Relaxed structures: In0.3125Ga0.6875As0.25Sb0.75/In0.25Al0.75As0.125Sb0.875 on GaSb(001)

Each layer is strained to the substrate's lattice, and an alloy is one quasirandom cell.

A superlattice of the two layers (Al18As9Ga15In15Sb39), relaxed in r2SCAN:
96
Lattice="8.6394 0 0 0 8.6394 0 0 0 37.2522" pbc="T T T"
Ga 8.594 4.25 0.578
In 8.613 0.05 0.74
Ga 4.361 4.339 0.715
Ga 4.337 8.622 0.826
As 2.245 0.009 2.134
Sb 2.123 4.315 2.081
Sb 6.513 4.4 2.243
As 6.388 8.561 2.239
In 2.208 2.078 3.721
In 2.149 6.57 3.716
In 6.443 2.044 3.783
Ga 6.469 6.614 3.768
Sb 0.033 2.017 5.415
Sb 4.371 6.524 5.399
Sb 8.567 6.631 5.382
Sb 4.297 2.137 5.528
In 8.625 4.319 6.935
Ga 4.328 4.361 6.918
Ga 4.239 8.62 7.036
Ga 0.101 0.011 7.08
As 2.19 0.008 8.483
Sb 6.469 0.013 8.49
Sb 2.267 4.323 8.53
Sb 6.365 4.302 8.556
Ga 2.193 6.6 9.897
Ga 2.273 2.054 9.984
Ga 6.453 6.503 9.987
Ga 6.344 2.127 10.062
Sb 8.634 2.185 11.422
Sb 0.024 6.454 11.402
As 4.307 2.079 11.492
Sb 4.299 6.533 11.474
Ga 4.305 4.219 12.792
Ga 0.008 4.329 12.931
Ga 4.324 0.064 13.013
In 8.614 8.627 13.141
As 2.299 0.025 14.436
Sb 2.209 4.3 14.368
Sb 6.421 4.39 14.383
As 6.322 8.575 14.512
In 2.241 2.08 16.04
In 6.412 2.098 16.005
In 2.272 6.566 15.998
Ga 6.358 6.561 15.959
Sb 8.534 6.529 17.443
Sb 8.635 2.113 17.628
Sb 4.42 6.514 17.785
Sb 4.341 2.138 17.853
In 8.623 4.378 19.202
Al 4.342 4.328 19.308
In 8.603 8.578 19.312
Al 4.361 0.004 19.404
Sb 2.215 4.332 20.879
Sb 6.43 4.319 20.917
Sb 2.209 0.004 20.957
Sb 6.436 0.01 21.055
Al 2.193 6.461 22.443
Al 2.079 2.196 22.477
Al 6.582 2.222 22.532
Al 6.454 6.428 22.501
As 0.024 2.282 23.906
Sb 4.318 2.19 23.964
Sb 0.026 6.362 23.954
Sb 4.298 6.437 24.051
In 8.625 0.101 25.426
Al 4.335 0.023 25.479
Al 0.092 4.196 25.508
Al 4.223 4.275 25.592
As 2.152 4.199 26.948
Sb 2.243 0.094 27.042
Sb 6.482 4.291 27.025
Sb 6.396 0.01 27.116
Al 2.204 2.284 28.514
In 2.197 6.355 28.511
Al 6.436 2.181 28.626
Al 6.435 6.444 28.602
Sb 0.033 2.193 30.013
Sb 8.577 6.447 30.103
Sb 4.287 2.2 30.187
Sb 4.374 6.45 30.292
In 0.032 0.028 31.739
Al 4.301 0.05 31.769
Al 4.325 4.277 31.828
In 8.63 4.29 31.821
Sb 2.234 0.047 33.435
Sb 6.418 0.058 33.374
Sb 2.241 4.282 33.456
Sb 6.393 4.274 33.459
Al 2.207 6.489 34.906
Al 6.435 6.509 34.865
Al 6.558 2.143 35.022
Al 2.093 2.162 35.063
Sb 8.625 6.426 36.335
As 8.619 2.204 36.41
Sb 4.353 2.13 36.534
Sb 4.337 6.513 36.482
